Relaxed surfaces of SiC (P63/mmc)

Miller indices refer to the conventional cell with roughly a = 3.1 Å, c = 10.4 Å. A slab's termination, or an adsorbate's site, needn't be the most stable one. Unless it was free, the lattice is the bulk crystal's, which may come from another functional.

A (0001) slab (4 C and 4 Si atoms), relaxed in r2SCAN:
8
Lattice="3.079 0 0 -1.5395 2.6665 0 0 0 22.751" pbc="T T F"
C 0 0 7.193
Si 1.539 0.889 7.445
Si 1.539 0.889 9.907
C 0 0 10.56
C 0 0 12.191
Si 0 1.778 12.844
Si 0 1.778 15.306
C 0 0 15.558

A (10-10) slab (16 C and 16 Si atoms), relaxed in r2SCAN:
32
Lattice="3.079 0 0 0 10.6516 0 0 0 23.4971" pbc="T T F"
Si 0 6.86 6.894
Si 0 9.117 6.894
C 1.539 6.031 7.518
C 1.539 9.946 7.518
C 1.539 0.647 8.061
C 1.539 4.679 8.061
Si 0 1.451 8.695
Si 0 3.875 8.695
Si 1.539 6.738 9.432
Si 1.539 9.24 9.432
C 0 6.074 10.317
C 0 9.904 10.317
C 0 0.839 10.519
C 0 4.487 10.519
Si 1.539 1.478 11.408
Si 1.539 3.847 11.408
Si 0 6.804 12.089
Si 0 9.173 12.089
C 1.539 6.165 12.978
C 1.539 9.812 12.978
C 1.539 0.748 13.18
C 1.539 4.578 13.18
Si 0 1.412 14.066
Si 0 3.914 14.066
Si 1.539 6.777 14.802
Si 1.539 9.2 14.802
C 0 5.973 15.436
C 0 10.004 15.436
C 0 0.705 15.979
C 0 4.621 15.979
Si 1.539 1.534 16.603
Si 1.539 3.791 16.603

A (10-11) slab (32 C and 32 Si atoms), relaxed in r2SCAN with the first 22 atoms held:
64
Lattice="6.158 0 0 1.5395 10.9802 0 0 0 24.0667" pbc="T T F"
C 3.079 4.657 10.149
C 6.158 4.657 10.149
Si 1.539 2.229 10.457
Si 4.618 2.229 10.457
C 3.079 8.252 11.048
C 6.158 8.252 11.048
C 3.079 9.824 11.442
C 6.158 9.824 11.442
Si 3.079 4.866 12.033
Si 6.158 4.866 12.033
C 1.539 2.438 12.342
C 4.618 2.438 12.342
Si 1.539 10.248 12.464
Si 4.618 10.248 12.464
Si 3.079 7.179 12.612
Si 6.158 7.179 12.612
C 1.539 4.01 12.735
C 4.618 4.01 12.735
Si 3.079 1.581 13.044
Si 6.158 1.581 13.044
C 1.539 7.604 13.635
C 4.618 7.604 13.635
Si 6.169 6.186 6.872
Si 5.932 0.527 7.276
Si 3.075 8.413 7.346
Si 3.545 0.662 7.416
C 1.527 3.791 7.418
C 4.612 3.835 7.384
C 1.39 5.133 7.604
C 4.761 5.18 7.592
Si 6.121 2.802 7.781
Si 6.168 8.221 7.832
Si 3.098 2.897 7.923
C 4.593 8.963 8.444
C 1.58 8.946 8.471
C 1.545 10.456 8.884
C 4.636 10.474 8.868
Si 4.591 5.545 9.442
Si 1.564 5.539 9.453
C 3.077 3.108 9.825
C 6.156 3.116 9.756
Si 3.087 10.913 9.858
Si 6.177 10.907 9.898
Si 1.555 7.812 10.039
Si 4.605 7.819 10.029
C 4.617 9.14 13.981
C 1.539 9.158 14.12
Si 4.638 4.143 14.64
Si 1.519 4.25 14.703
C 3.071 1.798 14.874
C 6.169 1.852 15
C 6.169 3.326 15.148
Si 3.126 9.614 15.093
Si 6.11 9.618 15.093
C 3.071 3.315 15.247
Si 4.621 6.364 15.196
Si 1.538 6.653 15.3
Si 1.508 0.93 15.635
Si 4.656 0.94 15.635
C 3.201 7.151 16.045
C 6.038 7.158 16.045
C 3.83 8.357 16.297
C 5.405 8.361 16.298
Si 3.084 2.245 16.872

A (10-12) slab (40 C and 40 Si atoms), relaxed in r2SCAN with the first 30 atoms held:
80
Lattice="6.158 0 0 0 11.912 0 0 0 25.6417" pbc="T T F"
Si 1.539 10.441 11.06
Si 4.618 10.441 11.06
C 0 1.65 11.629
C 3.079 1.65 11.629
C 1.539 7.606 11.629
C 4.618 7.606 11.629
Si 1.539 4.088 11.855
Si 4.618 4.088 11.855
Si 1.539 0.662 12.128
Si 4.618 0.662 12.128
C 0 3.099 12.354
C 3.079 3.099 12.354
C 1.539 9.055 12.354
C 4.618 9.055 12.354
Si 1.539 6.22 12.923
Si 4.618 6.22 12.923
Si 0 9.248 13.445
Si 3.079 9.248 13.445
C 1.539 0.456 14.013
C 4.618 0.456 14.013
C 0 6.412 14.013
C 3.079 6.412 14.013
Si 0 2.894 14.239
Si 3.079 2.894 14.239
Si 0 11.38 14.512
Si 3.079 11.38 14.512
C 1.539 1.905 14.739
C 4.618 1.905 14.739
C 0 7.861 14.739
C 3.079 7.861 14.739
Si 1.539 7.168 6.815
Si 4.618 7.168 6.815
C 0 6.234 7.088
C 3.079 6.234 7.088
Si 1.539 3.716 7.533
Si 4.618 3.716 7.533
C 0 4.818 7.581
C 3.079 4.818 7.581
C 1.539 10.964 7.805
C 4.618 10.964 7.805
Si 1.539 9.127 8.126
Si 4.618 9.127 8.126
Si 0 11.559 8.567
Si 3.079 11.559 8.567
C 1.539 2.865 9.248
C 4.618 2.865 9.248
C 0 8.881 9.238
C 3.079 8.881 9.238
Si 0 5.249 9.494
Si 3.079 5.249 9.494
Si 0 1.82 9.668
Si 3.079 1.82 9.668
C 1.539 4.277 10.003
C 4.618 4.277 10.003
C 0 10.246 10.053
C 3.079 10.246 10.053
Si 0 7.45 10.485
Si 3.079 7.45 10.485
Si 0 4.996 15.217
Si 3.079 4.996 15.217
Si 1.539 8.027 15.843
Si 4.618 8.027 15.843
C 1.539 5.118 16.273
C 4.618 5.118 16.273
Si 1.539 1.67 16.647
Si 4.618 1.67 16.647
C 0 11.149 16.603
C 3.079 11.149 16.603
C 0 0.658 16.81
C 3.079 0.658 16.81
Si 1.539 10.11 16.869
Si 4.618 10.11 16.869
C 1.539 6.591 17.122
C 4.618 6.591 17.122
Si 1.539 3.833 17.794
Si 4.618 3.833 17.794
Si 0 6.023 17.992
Si 3.079 6.023 17.992
C 0 4.373 18.618
C 3.079 4.373 18.618

A (20-21) slab (64 C and 64 Si atoms), relaxed in r2SCAN with the first 48 atoms held:
128
Lattice="6.158 0 0 1.5395 21.4693 0 0 0 24.3033" pbc="T T F"
C 1.539 14.718 10.325
C 4.618 14.718 10.325
C 1.539 16.326 10.526
C 4.618 16.326 10.526
Si 3.079 11.587 10.829
Si 6.158 11.587 10.829
Si 1.539 6.192 11.049
Si 4.618 6.192 11.049
C 1.539 20.003 10.986
C 4.618 20.003 10.986
Si 3.079 13.953 11.125
Si 6.158 13.953 11.125
C 3.079 0.142 11.188
C 6.158 0.142 11.188
Si 1.539 8.558 11.345
Si 4.618 8.558 11.345
C 3.079 3.818 11.648
C 6.158 3.818 11.648
C 3.079 5.426 11.849
C 6.158 5.426 11.849
Si 1.539 0.686 12.152
Si 4.618 0.686 12.152
C 3.079 9.103 12.309
C 6.158 9.103 12.309
Si 1.539 3.053 12.448
Si 4.618 3.053 12.448
Si 1.539 16.761 12.372
Si 4.618 16.761 12.372
C 3.079 10.711 12.511
C 6.158 10.711 12.511
Si 1.539 19.127 12.668
Si 4.618 19.127 12.668
C 3.079 14.387 12.971
C 6.158 14.387 12.971
C 3.079 15.995 13.172
C 6.158 15.995 13.172
Si 1.539 11.256 13.475
Si 4.618 11.256 13.475
C 3.079 19.672 13.632
C 6.158 19.672 13.632
Si 3.079 5.861 13.695
Si 6.158 5.861 13.695
Si 1.539 13.622 13.771
Si 4.618 13.622 13.771
C 3.079 21.28 13.834
C 6.158 21.28 13.834
Si 3.079 8.227 13.991
Si 6.158 8.227 13.991
Si 3.071 21.447 6.719
Si 5.197 4.601 6.96
Si 1.53 17.529 7.009
Si 4.623 17.546 7.15
Si 1.45 4.74 7.279
C 3.828 10.018 7.312
C 5.398 10.022 7.313
C 3.195 11.243 7.422
C 6.029 11.248 7.426
Si 1.532 19.791 7.47
Si 4.641 19.818 7.46
C 3.063 16.667 7.673
C 6.172 16.658 7.705
C 6.164 15.224 7.935
C 3.061 15.249 7.968
Si 1.535 11.813 8.103
Si 4.61 12.127 8.18
Si 6.07 6.492 8.341
C 6.168 20.448 8.325
Si 3.004 6.462 8.367
Si 1.532 14.308 8.43
Si 4.617 14.421 8.479
C 3.086 20.337 8.476
C 1.547 0.411 8.62
Si 3.113 8.863 8.616
Si 6.104 8.869 8.618
C 4.628 0.421 8.695
C 4.723 4.207 8.938
C 1.61 4.193 9.079
C 4.552 5.757 9.218
C 1.488 5.787 9.274
Si 3.109 1.046 9.461
Si 6.147 1.046 9.465
C 1.534 9.433 9.545
Si 3.171 3.404 9.735
C 4.611 9.468 9.694
Si 3.08 17.073 9.697
Si 6.159 17.098 9.707
Si 6.202 3.403 9.78
C 1.538 11.02 9.855
C 4.615 11.044 9.899
Si 6.159 19.446 10.022
Si 3.078 19.404 10.091
C 1.55 3.574 14.256
C 4.628 3.474 14.382
C 1.54 5.133 14.463
C 4.619 5.073 14.487
Si 3.085 0.399 14.791
Si 6.149 0.398 14.793
C 1.526 8.82 14.928
C 4.613 8.768 14.954
Si 3.084 16.423 15.042
Si 3.045 2.707 15.128
Si 6.213 2.701 15.128
C 1.552 10.364 15.15
Si 6.157 16.395 15.053
C 4.603 10.312 15.196
Si 6.164 18.737 15.298
Si 3.083 18.818 15.358
C 1.552 15.589 15.607
C 4.611 15.599 15.622
Si 6.153 11.12 15.763
C 1.544 14.144 15.764
C 4.617 14.148 15.761
Si 3.084 13.138 16.039
C 1.499 19.503 16.113
C 4.673 19.509 16.11
Si 3.062 10.83 16.229
Si 4.63 5.313 16.398
Si 1.516 5.742 16.428
Si 5.126 7.66 16.434
Si 6.156 13.267 16.409
C 4.912 20.811 16.392
C 7.412 20.803 16.405
C 0.778 3.434 16.697
C 2.327 3.459 16.694
Si 1.254 8.02 16.657
C 6.292 4.631 16.928
C 2.95 4.674 16.907
Si 4.636 0.573 17.108

A (20-21) slab (64 C and 64 Si atoms), relaxed in r2SCAN with the first 48 atoms held:
128
Lattice="6.158 0 0 1.5395 21.4693 0 0 0 24.3033" pbc="T T F"
C 1.539 14.718 10.325
C 4.618 14.718 10.325
C 1.539 16.326 10.526
C 4.618 16.326 10.526
Si 3.079 11.587 10.829
Si 6.158 11.587 10.829
Si 1.539 6.192 11.049
Si 4.618 6.192 11.049
C 1.539 20.003 10.986
C 4.618 20.003 10.986
Si 3.079 13.953 11.125
Si 6.158 13.953 11.125
C 3.079 0.142 11.188
C 6.158 0.142 11.188
Si 1.539 8.558 11.345
Si 4.618 8.558 11.345
C 3.079 3.818 11.648
C 6.158 3.818 11.648
C 3.079 5.426 11.849
C 6.158 5.426 11.849
Si 1.539 0.686 12.152
Si 4.618 0.686 12.152
C 3.079 9.103 12.309
C 6.158 9.103 12.309
Si 1.539 3.053 12.448
Si 4.618 3.053 12.448
Si 1.539 16.761 12.372
Si 4.618 16.761 12.372
C 3.079 10.711 12.511
C 6.158 10.711 12.511
Si 1.539 19.127 12.668
Si 4.618 19.127 12.668
C 3.079 14.387 12.971
C 6.158 14.387 12.971
C 3.079 15.995 13.172
C 6.158 15.995 13.172
Si 1.539 11.256 13.475
Si 4.618 11.256 13.475
C 3.079 19.672 13.632
C 6.158 19.672 13.632
Si 3.079 5.861 13.695
Si 6.158 5.861 13.695
Si 1.539 13.622 13.771
Si 4.618 13.622 13.771
C 3.079 21.28 13.834
C 6.158 21.28 13.834
Si 3.079 8.227 13.991
Si 6.158 8.227 13.991
Si 3.076 21.457 6.718
Si 5.189 4.601 6.965
Si 1.535 17.539 7.028
Si 4.624 17.548 7.131
Si 1.446 4.738 7.276
C 3.827 10.02 7.312
C 5.398 10.023 7.313
C 3.195 11.245 7.423
C 6.029 11.249 7.425
Si 1.53 19.804 7.459
Si 4.642 19.82 7.455
C 3.066 16.668 7.677
C 6.172 16.662 7.693
C 6.168 15.235 7.945
C 3.065 15.248 7.961
Si 1.534 11.813 8.104
Si 4.611 12.128 8.18
Si 6.072 6.492 8.342
C 6.167 20.45 8.322
Si 3.006 6.461 8.364
Si 1.536 14.31 8.432
Si 4.619 14.423 8.48
C 3.086 20.336 8.472
C 1.545 0.412 8.621
Si 3.114 8.863 8.616
Si 6.104 8.869 8.618
C 4.625 0.422 8.693
C 4.72 4.206 8.94
C 1.608 4.194 9.078
C 4.554 5.758 9.219
C 1.49 5.788 9.273
Si 3.108 1.045 9.463
Si 6.145 1.044 9.467
C 1.534 9.433 9.545
Si 3.168 3.403 9.735
C 4.611 9.469 9.694
Si 3.079 17.076 9.7
Si 6.159 17.097 9.706
Si 6.201 3.402 9.78
C 1.538 11.02 9.855
C 4.616 11.044 9.899
Si 6.158 19.449 10.019
Si 3.079 19.408 10.089
C 1.557 3.58 14.252
C 4.633 3.475 14.381
C 1.543 5.137 14.463
C 4.621 5.074 14.487
Si 3.065 0.402 14.773
Si 6.131 0.399 14.808
C 1.527 8.82 14.927
C 4.615 8.766 14.954
Si 3.099 16.419 15.037
Si 3.051 2.717 15.123
Si 6.227 2.699 15.113
C 1.553 10.363 15.148
Si 6.174 16.392 15.052
C 4.605 10.311 15.195
Si 6.227 18.733 15.309
Si 3.113 18.811 15.345
C 1.566 15.578 15.6
C 4.626 15.588 15.614
Si 6.155 11.117 15.768
C 1.556 14.135 15.764
C 4.629 14.141 15.768
Si 3.095 13.132 16.041
C 4.733 19.521 16.093
Si 3.064 10.826 16.228
C 1.572 19.443 16.154
C 4.948 20.828 16.317
Si 4.638 5.315 16.398
Si 1.521 5.744 16.428
Si 5.128 7.664 16.439
Si 6.168 13.262 16.419
C 7.463 20.74 16.459
C 0.787 3.433 16.69
C 2.336 3.463 16.691
Si 1.259 8.023 16.659
C 6.299 4.629 16.925
C 2.957 4.678 16.907
Si 4.815 0.541 17.132

A (20-23) slab (72 C and 72 Si atoms), relaxed in r2SCAN:
144
Lattice="6.158 0 0 1.5395 22.7555 0 0 0 24.7515" pbc="T T F"
Si 1.541 7.377 6.876
Si 4.628 7.377 6.875
Si 1.959 1.676 7.007
Si 4.213 1.676 7.006
C 6.163 6.439 7.185
C 3.085 6.454 7.179
C 1.537 11.292 7.492
C 4.63 11.29 7.487
Si 1.553 3.932 7.829
Si 4.617 3.932 7.83
C 6.164 5.038 7.763
C 3.085 5.063 7.779
C 2.249 21.562 7.823
C 7.002 21.562 7.823
Si 3.074 17.814 7.862
Si 6.175 17.815 7.863
Si 1.54 9.485 7.986
Si 4.627 9.485 7.984
C 1.46 0.125 8.111
C 4.712 0.126 8.111
Si 3.085 12.013 8.108
Si 6.16 11.988 8.186
C 1.544 16.878 8.26
C 4.625 16.908 8.251
C 1.544 15.498 8.816
C 4.625 15.52 8.816
Si 2.986 20.019 8.758
Si 6.265 20.02 8.759
Si 3.088 14.387 8.954
Si 6.159 14.382 8.963
Si 3.086 0.226 9.142
C 3.084 9.361 9.097
C 6.162 9.365 9.114
Si 6.165 0.365 9.307
Si 3.084 5.76 9.647
Si 6.163 5.755 9.639
C 1.546 3.435 9.66
C 4.624 3.435 9.661
C 3.083 10.771 9.793
C 6.161 10.776 9.833
C 4.625 20.232 9.759
C 1.547 20.14 10.001
Si 3.085 2.436 10.128
Si 6.165 2.499 10.189
C 1.548 4.895 10.294
C 4.621 4.894 10.294
Si 3.083 8.051 10.463
Si 6.161 8.051 10.477
C 4.625 21.65 10.534
Si 1.544 16.482 10.622
Si 4.625 16.483 10.607
C 1.547 21.658 10.601
Si 1.554 11.052 10.823
Si 4.61 11.052 10.825
C 3.086 14.15 10.848
C 6.161 14.15 10.854
C 3.086 15.659 11.318
C 6.162 15.659 11.323
Si 4.626 18.885 11.257
Si 1.547 18.856 11.367
Si 1.547 13.257 11.467
Si 4.621 13.257 11.472
C 1.555 8.316 11.596
C 4.609 8.315 11.597
Si 3.099 21.932 11.656
Si 6.153 21.932 11.655
C 3.085 2.386 12.029
C 6.165 2.379 12.042
Si 1.546 4.829 12.17
Si 4.623 4.828 12.171
C 1.565 9.8 12.28
C 4.598 9.799 12.281
C 3.109 19.194 12.401
C 6.143 19.194 12.401
Si 1.555 1.405 12.537
Si 4.617 1.403 12.533
C 6.164 3.844 12.672
C 3.084 3.867 12.692
Si 1.553 7.062 13.035
Si 4.608 7.061 13.035
C 3.095 20.674 13.092
C 6.158 20.674 13.091
Si 3.086 15.738 13.195
Si 6.162 15.736 13.2
Si 6.161 10.149 13.311
C 1.547 13.336 13.343
C 4.621 13.336 13.348
Si 3.081 10.108 13.425
C 1.548 14.844 13.813
C 4.621 14.844 13.819
Si 3.098 17.938 13.852
Si 6.155 17.937 13.854
Si 6.164 12.518 14.045
C 6.161 7.37 14.072
Si 3.083 12.514 14.063
C 3.079 7.314 14.178
Si 1.548 20.931 14.211
Si 4.627 20.936 14.223
C 1.555 1.329 14.415
C 4.622 1.325 14.407
Si 6.16 3.732 14.531
Si 3.088 3.781 14.585
C 6.159 8.878 14.683
C 1.548 18.209 14.847
C 3.078 8.752 14.931
C 4.627 18.212 14.886
Si 6.167 0.462 15.049
C 1.552 2.787 15.045
C 4.62 2.781 15.038
Si 3.092 0.464 15.068
Si 6.14 5.906 15.332
Si 3.076 5.994 15.6
C 1.549 19.617 15.573
C 4.628 19.622 15.585
Si 1.548 14.61 15.704
Si 4.62 14.605 15.713
C 6.164 13.492 15.849
Si 1.439 8.982 15.929
Si 4.717 8.987 15.924
C 3.083 13.471 15.851
C 3.082 12.09 16.432
C 6.163 12.117 16.419
Si 1.549 16.996 16.49
C 1.425 6.109 16.564
C 4.713 6.115 16.565
Si 4.625 16.969 16.567
Si 3.087 19.495 16.698
Si 6.17 19.493 16.697
Si 1.533 11.185 16.823
Si 4.632 11.188 16.823
C 3.108 1.192 16.945
C 6.177 1.159 16.921
Si 1.554 2.274 16.873
Si 4.66 2.313 16.865
C 0.693 7.444 16.857
C 5.449 7.446 16.851
C 3.08 17.69 17.192
C 6.173 17.687 17.188
C 1.556 22.524 17.514
C 4.638 22.541 17.51
Si 1.01 4.508 17.601
Si 4.941 4.57 17.818
Si 3.098 21.6 17.813
Si 6.173 21.597 17.814
